Relaxed structures: amorphous Ge8Te75S17

A learned potential made each cell by melting and quenching, and DFT then relaxed it at 0 K.

A cell of the glass, with its volume free (8 Ge, 17 S and 75 Te atoms), relaxed in r2SCAN+rVV10:
100
Lattice="15.1623 0 0 0 15.1623 0 0 0 15.1623" pbc="T T T"
Te 14.736 11.066 0.031
Te 6.662 6.851 0.274
Te 8.728 11.008 0.4
Te 10.086 6.57 0.606
Te 5.156 13.548 0.699
Te 1.515 14.231 0.689
S 11.235 2.985 0.791
Te 2.94 5.01 0.924
Te 2.882 11.898 1.667
Te 13.378 3.861 1.796
Te 12.605 6.69 1.779
Te 11.424 12.301 1.852
Te 1.329 8.786 2.03
Te 13.824 0.54 2.15
S 8.566 0.764 2.06
S 5.994 3.592 2.357
Te 7.098 12.443 2.395
Ge 10.418 2.001 2.566
Te 5.097 9.8 2.583
S 2.909 1.536 2.937
S 0.737 4.741 2.852
Te 8.396 7.953 3.109
Te 3.55 7.503 3.18
Ge 7.521 2.281 3.34
Te 13.789 12.664 3.39
S 11.883 0.672 3.62
Ge 4.599 2.674 3.854
Ge 1.659 3.129 3.993
S 9.346 3.34 4.04
Te 14.701 7.986 3.994
Te 10.72 9.067 4.135
Te 9.686 11.598 4.521
S 6.15 1.412 4.896
Te 5.199 13.247 5.001
S 0.182 1.881 5.113
S 3.396 4.01 5.157
Te 6.685 7.669 5.312
Te 13.627 10.547 5.275
S 6.802 5.272 5.5
Te 1.662 11.032 5.609
Te 1.202 13.75 5.726
Te 13.781 3.618 5.867
Te 10.746 5.656 5.914
Te 4.522 10.746 5.894
Te 1.959 7.547 6.306
Te 13.028 7.002 6.901
Te 8.315 11.118 6.995
Te 7.212 13.594 6.988
Te 12.521 12.6 7.184
Te 11.513 1.529 7.27
Ge 10.27 3.817 7.736
Ge 6.967 4.972 7.704
S 8.135 3.079 7.885
Te 4.262 7.467 7.97
Te 14.892 13.742 8.067
Te 11.175 8.677 8.237
Te 0.222 8.795 8.16
Te 14.263 3.316 8.582
S 8.029 6.774 8.57
Te 4.891 1.285 8.721
Te 4.593 4.759 8.749
Te 9.816 15.025 8.744
Te 3.408 12.54 8.994
S 0.866 4.886 9.106
Te 12.636 10.54 9.537
S 10.857 4.667 9.753
Te 2.688 15.051 9.759
Te 14.851 6.774 10.232
Te 6.469 10.009 10.184
Ge 8.97 5.752 10.331
Te 6.879 0.543 10.655
Te 2.851 7.718 11.022
Te 11.196 0.145 11.154
Te 4.948 11.98 11.338
S 1.113 10.973 11.419
Te 9.321 11.385 11.528
Te 7.243 4.243 11.559
S 9.618 7.459 11.666
Te 5.547 7.868 11.808
Te 0.097 13.128 11.86
Te 13.025 8.832 12.084
Te 12.932 3.139 12.173
Te 1.885 3.672 12.313
Te 4.951 1.403 12.504
Te 11.603 12.718 12.562
Te 14.797 5.109 13.021
Ge 0.139 9.713 13.01
Te 8.823 0.415 13.109
Te 10.893 6.012 13.152
Te 2.253 14.314 13.179
Te 14.184 0.958 13.299
Te 9.07 3.283 13.372
Te 7.492 12.303 13.415
Te 1.793 7.795 13.616
Te 4.923 5.274 14.043
Te 6.494 1.107 14.77
Te 2.338 2.591 14.842
Te 12.002 10.506 14.786
Te 5.373 9.257 15.013
Te 12.52 14.656 15.014

A cell of the glass, with its volume free (8 Ge, 17 S and 75 Te atoms), relaxed in r2SCAN+rVV10:
100
Lattice="15.0935 0 0 0 15.0935 0 0 0 15.0935" pbc="T T T"
Te 8.668 2.414 0.013
Te 3.929 5.618 0.225
S 6.337 3.07 0.302
Te 11.073 8.781 0.29
Te 4.807 15.001 0.54
Te 8.972 13.561 0.81
Te 12.48 0.442 0.867
Te 1.701 4.274 1.4
Te 6.907 9.298 1.361
Te 3.794 12.535 1.387
Te 12.773 2.915 2.075
Te 13.112 9.494 2.057
S 5.204 5.943 2.302
Ge 6.13 3.929 2.387
Te 9.169 8.231 2.362
Te 10.625 12.356 2.61
Te 6.379 11.708 2.932
Ge 5.439 0.643 2.987
Te 13.862 6.983 3.002
S 7.693 0.674 3.051
Te 1.053 0.798 3.308
Te 14.653 13.595 3.316
S 4.609 2.67 3.452
S 8.025 4.227 3.541
Te 1.856 7.951 3.53
Te 0.983 10.592 3.561
S 4.164 8.792 3.798
Te 8.823 11.117 4.434
Ge 8.136 2.248 4.597
Te 4.63 14.1 4.817
Te 12.448 13.615 5.211
S 2.202 4.847 5.304
Te 14.826 4.564 5.421
Te 10.56 1.856 5.457
Te 11.545 4.501 5.477
S 5.851 6.101 5.524
Te 2.424 0.665 5.686
S 12.012 9.533 5.661
Te 13.423 7.238 5.754
Ge 4.763 8.043 5.767
Te 8.305 13.404 6.029
S 9.042 7.274 6.067
Te 1.904 11.33 6.087
S 6.675 1.975 6.312
S 6.125 9.67 6.493
Te 14.66 1.792 6.817
Ge 10.591 8.589 7.036
Ge 2.607 5.64 7.327
Te 14.405 14.071 7.28
S 3.239 7.813 7.371
Ge 7.671 8.4 7.443
Ge 6.086 5.405 7.642
Te 10.519 13.285 7.616
Te 0.631 9.505 7.689
Te 7.823 3.48 7.797
S 9.147 9.916 8.155
Te 11.08 4.789 8.325
Te 5.768 13.698 8.323
S 4.202 4.48 8.387
Te 13.461 10.886 8.488
Te 12.053 7.335 8.845
Te 4.131 0.835 8.869
Te 0.585 5.579 8.936
S 6.814 7.048 9.007
Te 12.492 1.87 9.12
S 13.019 14.503 9.223
Te 3.404 10.613 9.648
Te 1.819 13.006 9.897
Te 1.269 1.145 10.442
Te 9.19 13.531 10.39
Te 9.749 1.346 10.596
Te 5.283 12.387 10.754
Te 2.105 6.847 10.86
Te 14.617 11.931 10.875
Te 5.424 1.591 11.169
Te 11.126 9.906 11.233
Te 9.169 4.293 11.251
Te 7.438 10.158 11.286
Te 5.891 4.441 11.71
Te 13.803 1.641 12.048
Te 5.09 8.644 11.996
Te 12.965 6.125 12.172
Te 3.076 4.665 12.257
Te 11.376 12.485 12.44
Te 9.166 8.193 12.469
Te 2.697 1.016 12.839
Te 7.568 14.077 12.751
Te 13.41 8.715 12.973
Te 1.876 9.985 13.341
Te 11.269 0.917 13.456
Te 6.51 6.813 13.552
Te 9.507 4.77 13.959
Te 7.956 11.63 14.039
Te 0.531 13.071 14.126
Te 0.28 5.081 14.221
Te 4.445 10.739 14.231
Te 0.209 0.794 14.472
Te 13.142 12.04 14.713
Te 12.614 4.625 14.835
Te 0.561 8.056 14.904

A cell of the glass, with its volume free (8 Ge, 17 S and 75 Te atoms), relaxed in r2SCAN+rVV10:
100
Lattice="15.083 0 0 0 15.083 0 0 0 15.083" pbc="T T T"
Te 3.617 8.015 0.035
Te 2.152 11.385 0.025
Te 5.773 5.149 0.262
Te 11.699 7.099 0.307
Te 10.437 11.128 0.743
Te 6.622 2.574 0.877
Te 14.864 10.093 0.893
Te 0.51 2.359 1.027
Te 13.765 4.428 1.133
Te 4.797 14.032 1.751
Te 2.549 6.315 1.988
Te 11.806 9.105 2.222
Te 9.432 4.128 2.285
Te 9.336 15.054 2.388
Te 13.836 0.817 2.501
Te 8.2 10.705 2.582
Te 6 6.7 2.727
Te 11.502 13.192 2.765
Te 8.795 6.668 2.952
Te 5.087 11.527 3.102
Te 1.043 13.738 3.145
Te 14.306 11.651 3.223
Te 0.944 7.596 3.842
Te 3.813 0.656 3.854
S 0.396 3.9 4.428
Te 7.714 14.148 4.467
Te 2.749 11.898 4.568
Te 6.688 1.619 4.69
S 12.255 6.211 4.744
Te 10.1 11.196 4.715
Ge 14.412 1.928 4.816
Te 9.534 2.625 4.757
S 5.896 8.342 4.885
Te 4.971 4.53 5.039
S 12.124 14.709 4.979
Ge 13.735 4.719 5.559
S 13.516 9.278 5.743
S 9.272 9.08 5.836
Te 2.412 8.778 5.868
S 12.676 2.803 5.954
S 0.35 0.584 6.28
Ge 5.32 6.815 6.358
Te 4.026 14.068 6.375
S 14.719 12.343 6.471
Te 9.278 4.591 6.628
Ge 12.859 7.35 6.6
Ge 13.63 14.303 6.551
Te 3.221 3.166 6.785
Te 5.824 10.596 6.849
S 14.441 5.916 7.293
S 3.321 7.112 7.369
Ge 13.498 10.738 7.462
Ge 10.241 9.382 7.772
Te 7.289 2.861 7.925
S 6.934 6.851 7.947
Te 8.407 13.239 7.884
Te 10.068 0.395 8.01
S 11.398 11.322 7.952
Te 4.568 1.294 8.29
S 11.495 7.594 8.33
Ge 6.774 8.973 8.671
Te 4.639 12.32 8.779
Te 12.569 14.677 8.908
Te 1.942 11.023 9.103
S 14.515 10.218 9.329
S 8.815 9.527 9.48
Te 1.35 14.284 9.697
Te 0.428 1.835 10.161
Te 11.749 4.048 10.192
Te 8.478 2.075 10.29
Te 14.92 7.141 10.27
Te 7.211 13.126 10.416
Te 5.359 5.009 10.513
S 5.494 9.139 10.495
Te 2.861 3.245 10.935
Te 9.94 5.997 10.894
Te 14.223 4.719 11.375
Te 10.849 11.376 11.808
Te 6.678 7.459 11.896
Te 2.213 10.814 11.932
Te 9.653 13.859 11.87
Te 13.536 8.928 12.008
Te 0.051 13.121 11.957
Te 6.74 3.404 12.2
Te 13.773 0.66 12.432
Te 4.746 0.39 12.589
Te 2.171 7.471 12.65
Te 2.013 4.641 13.187
Te 8.64 5.393 13.284
Te 8.479 9.051 13.529
Te 5.673 12.877 13.554
Te 12.366 3.813 13.889
Te 12.797 11.415 13.874
Te 14.233 7.362 14.179
Te 8.198 13.813 14.324
Te 11.922 14.646 14.438
Te 10.388 1.917 14.473
Te 1.011 13.851 14.503
Te 4.174 1.544 15.001
Te 6.529 10.154 15.041

A cell of the glass, with its volume free (8 Ge, 17 S and 75 Te atoms), relaxed in r2SCAN+rVV10:
100
Lattice="15.1296 0 0 0 15.1296 0 0 0 15.1296" pbc="T T T"
Te 2.313 8.127 0.515
Te 5.514 2.328 0.579
Te 11.701 4.645 0.643
Te 4.263 10.179 0.7
Te 12.132 10.979 0.652
Te 3.262 3.99 0.847
Te 1.732 1.534 1.024
Te 9.547 1.795 1.066
S 0.572 5.34 1.071
Te 15.066 9.542 1.108
Te 5.638 13.016 1.118
Te 9.835 13.149 1.24
Te 14.012 3.19 1.306
Te 14.935 14.047 1.262
Te 10.535 8.852 1.509
Te 12.581 0.576 1.556
S 8.201 14.96 1.65
Te 7.752 3.831 2.107
Te 5.899 6.377 2.566
Te 3.49 0.261 2.743
Te 7.941 10.43 2.863
Ge 0.512 5.685 3.252
Te 3.986 9.833 3.503
Te 8.157 7.675 3.614
Te 0.03 9.983 3.836
Te 13.47 6.971 3.87
Te 9.715 4.754 3.997
S 2.413 6.621 4.025
Te 1.898 12.044 4.003
Te 11.58 12.85 4.197
Te 15.079 14.209 4.349
S 0.656 3.806 4.494
Te 5.967 11.446 4.585
S 4.31 3.363 4.789
Te 2.12 0.638 5.116
Ge 2.569 4.733 5.189
Te 11.577 1.876 5.26
S 7.268 1.963 5.33
Te 10.007 14.59 5.6
Te 10.232 9.362 5.682
Ge 8.314 3.878 5.991
Te 12.975 5.966 6.379
S 6.774 5.467 6.451
Te 13.063 12.209 6.547
S 8.404 12.331 6.474
Ge 5.021 4.139 6.765
Te 12.804 9.437 6.798
Te 0.927 9.059 7.199
S 5.442 14.408 7.18
Te 13.079 0.644 7.302
Ge 6.642 1.17 7.321
S 3.128 5.194 7.335
Te 14.8 2.739 7.846
Te 1.488 12.751 7.815
Te 10.094 3.535 7.851
Ge 7.383 13.458 7.993
S 7.22 8.62 8.139
Ge 9.419 8.845 8.078
S 5.472 2.708 8.428
Te 14.872 6.496 8.431
S 8.341 0.337 8.498
S 10.612 7.181 9.041
Te 3.023 8.925 8.983
Te 2.047 1.33 9.402
S 10.009 10.618 9.406
Te 3.488 11.8 9.402
Te 9.076 5.427 9.647
Te 13.445 4.257 9.681
Te 15.1 14.092 9.737
Te 13.079 12.078 9.835
S 6.919 12.528 10.011
Te 11.042 14.037 10.213
Te 4.379 14.852 10.334
Te 7.002 8.422 10.572
Ge 8.174 10.774 10.672
S 12.263 0.791 10.95
Te 12.095 8.868 11.598
Te 9.542 2.781 11.724
Te 1.536 4.91 11.831
Te 1.183 2.182 11.896
Te 4.333 5.112 11.958
Te 2.801 8.388 11.968
Te 0.363 10.117 12.393
Te 8.134 0.534 12.535
Te 4.504 10.563 12.627
Te 5.833 2.672 12.844
Te 12.841 11.426 12.756
Te 3.714 15.11 13.008
Te 12.265 4.957 13.09
Te 13.807 7.319 13.137
Te 7.889 4.588 13.179
Te 8.696 11.238 13.154
Te 14.709 14.077 13.432
Te 1.805 12.23 13.59
Te 5.901 13.221 13.56
Te 10.378 13.855 13.553
Te 12.287 0.886 13.737
Te 7.164 8.651 14.09
Te 9.64 7.442 14.434
Te 5.522 6.354 14.851

A cell of the glass, with its volume free (8 Ge, 17 S and 75 Te atoms), relaxed in r2SCAN+rVV10:
100
Lattice="15.1525 0 0 0 15.1525 0 0 0 15.1525" pbc="T T T"
Te 4.912 5.176 0.128
Te 1.336 12.438 0.213
Ge 12.799 3.732 0.289
S 11.793 1.721 0.408
Te 3.667 13.97 0.56
Te 7.65 14.229 0.654
Te 7.039 11 0.826
Te 10.14 7.86 0.865
Te 10.257 13.612 1.055
S 1.2 6.356 1.171
Te 5.571 2.349 1.256
Ge 0.352 4.363 1.341
Te 8.103 6.229 1.714
Te 14.163 14.481 2.106
Te 4.826 9.93 2.196
S 13.445 4.398 2.312
Te 1.977 2.671 2.54
Te 9.907 9.991 2.632
Te 13.069 11.012 2.815
Te 10.147 4.96 3.197
Te 3.564 4.872 3.262
Te 1.1 8.085 3.414
Te 0.393 12.389 3.372
Te 3.313 14.303 3.473
Te 13.561 8.359 3.612
Te 9.096 2.466 3.661
Te 6.095 3.706 3.736
Te 10.343 13.669 3.843
Te 12.575 0.293 4.192
Te 5.564 12.823 4.163
Te 5.913 8.374 4.269
Te 9.89 8.724 5.171
Te 7.082 15.032 5.152
Te 0.226 1.788 5.494
Te 1.823 9.97 5.539
Te 0.918 4.558 5.79
Te 7.542 10.141 5.785
Te 11.948 5.589 5.897
Te 7.376 6.139 6.284
Te 8.607 2.438 6.404
Te 4.961 1.315 6.481
Te 2.912 14.643 6.504
Te 3.391 7.419 6.808
S 10.678 13.1 6.841
Te 14.644 13.14 6.786
Te 14.71 10.417 7.037
Te 11.475 1.884 7.167
Te 4.221 12.191 7.22
Te 5.127 5.137 7.539
Te 14.197 5.343 7.575
Te 14.303 1.397 8.01
Te 6.889 13.657 8.146
Te 9.007 7.377 8.212
Te 9.391 11.556 8.326
Ge 10.65 14.817 8.253
Te 10.718 5.254 8.628
Te 5.437 9.125 8.579
Te 2.979 2.891 8.986
Te 1.693 7.234 8.982
S 11.327 10.18 9.012
S 8.656 0.013 9.173
Te 0.851 13.932 9.205
Te 2.478 11.727 9.524
S 12.159 14.275 9.857
Te 7.134 2.853 10.254
Te 4.857 1.224 10.422
Te 7.554 9.88 10.354
Te 6.046 12.369 10.614
Te 3.712 8.079 10.784
Te 6.025 5.274 10.858
Te 1.1 3.104 10.999
S 14.477 9.159 10.988
S 9.901 4.952 11.231
Ge 11.467 10.663 11.197
S 13.511 5.963 11.566
Te 13.931 11.367 11.751
Ge 11.075 14.05 11.776
S 12.861 2.679 12.022
S 9.976 12.122 12.069
Te 6.865 14.378 12.176
Te 1.516 15.034 12.157
Ge 11.781 4.68 12.273
S 11.047 8.741 12.304
Ge 13.162 7.993 12.431
S 9.868 0.633 12.524
Te 2.151 12.325 12.632
Te 1.877 6.656 12.703
Te 2.825 3.962 13.063
S 12.842 14.343 13.173
Te 5.84 8.592 13.296
Te 3.845 0.834 13.351
Ge 11.862 1.221 13.391
Te 7.065 5.349 13.466
Te 5.266 11.295 13.842
S 11.315 5.079 14.429
S 14.81 3.563 14.499
Te 3.62 7.825 14.762
Te 14.211 8.335 14.803
Te 13.385 10.976 14.943
Te 7.914 1.898 15.139

A cell of the glass, with its volume free (8 Ge, 17 S and 75 Te atoms), relaxed in r2SCAN+rVV10:
100
Lattice="15.2096 0 0 0 15.2096 0 0 0 15.2096" pbc="T T T"
S 4.042 2.244 0.357
S 3.378 14.216 0.502
Te 14.036 0.912 0.778
Te 14.504 5.037 0.926
S 1.89 10.797 0.902
Te 12.433 12.506 1.383
Ge 5.356 13.67 1.381
Te 13.185 7.374 1.468
Ge 7.976 3.801 1.562
S 8.363 6.019 1.588
Te 2.038 8.146 1.88
Ge 2.619 12.61 1.908
S 9.765 2.55 1.964
S 6.583 0.177 2.134
Ge 5.07 1.842 2.301
Te 1.703 5.286 2.38
Te 9.37 10.202 2.394
Te 1.306 1.177 2.482
Te 4.764 8.178 2.629
Te 12.305 0.014 2.963
S 6.248 3.638 2.958
S 4.598 12.27 2.954
Te 9.057 12.827 3.132
Te 14.692 10.691 3.461
Te 0.832 13.802 3.47
S 12.792 2.363 3.835
S 3.568 1.602 3.869
Ge 10.785 3.27 3.865
Te 11.163 5.834 3.979
Te 7.721 8.899 4.121
Te 0.234 8.271 4.83
Te 0.142 5.244 4.995
Te 9.96 15.172 5.146
Te 4.3 7.367 5.189
Te 7.133 11.812 5.326
Te 12.859 11.344 5.405
Te 8.845 5.956 5.459
Te 6.029 14.442 5.658
Te 1.251 2.594 5.977
Te 9.347 2.733 5.96
Te 3.454 9.821 6.204
Te 2.661 14.039 6.151
Te 13.043 8.22 6.392
Te 5.507 3.004 6.679
S 9.532 9.859 6.938
Te 10.032 13.369 7.308
Te 13.575 5.496 7.365
Te 5.719 10.558 7.533
Te 9.934 7.446 7.612
Te 14.749 11.215 7.581
Te 0.225 13.91 7.559
Te 14.411 2.115 7.726
Te 3.088 3.623 7.967
Te 2.196 7.352 8.285
Te 6.169 14.368 8.409
Te 6.911 2.017 8.79
Te 3.367 14.302 8.868
Te 10.585 10.447 9.024
Te 12.099 14.22 8.984
Te 10.52 4.863 9.193
Te 7.265 7.512 9.366
Te 11.221 1.582 9.574
Te 0.289 5.872 9.63
Te 1.82 9.835 9.581
Te 7.792 4.81 10.136
Te 0.312 2.696 10.42
Te 8.179 11.266 10.354
Te 4.543 4.803 10.678
Te 11.368 6.887 11.033
Te 5.321 8.328 11.27
Te 5.095 11.627 11.307
Te 14.412 0.416 11.554
Te 0.309 8.88 11.708
Te 12.765 11.174 11.673
Te 9.488 1.547 11.751
Te 5.34 14.327 11.894
Te 4.647 2.555 12.156
Te 2.163 5.912 12.164
Te 11.166 13.424 12.363
Te 13.101 5.338 12.472
S 8.696 10.305 12.494
Te 1.114 11.639 12.478
Ge 7.29 8.59 12.905
Te 1.431 14.815 12.964
Te 1.151 3.652 13.213
S 8.358 6.629 13.223
Te 11.759 9.284 13.388
Te 3.545 11.002 13.594
Te 7.484 14.21 13.68
Te 11.354 1.672 13.812
Ge 5.445 3.535 14.422
Te 11.462 4.339 14.478
S 7.607 3.064 14.689
S 5.05 5.694 14.82
Te 14.168 9.146 14.802
Te 10.24 12.763 14.875
Te 14.595 13.609 14.87
Ge 7.088 6.613 15.06
S 6.632 8.812 15.077
S 6.625 12.511 15.157
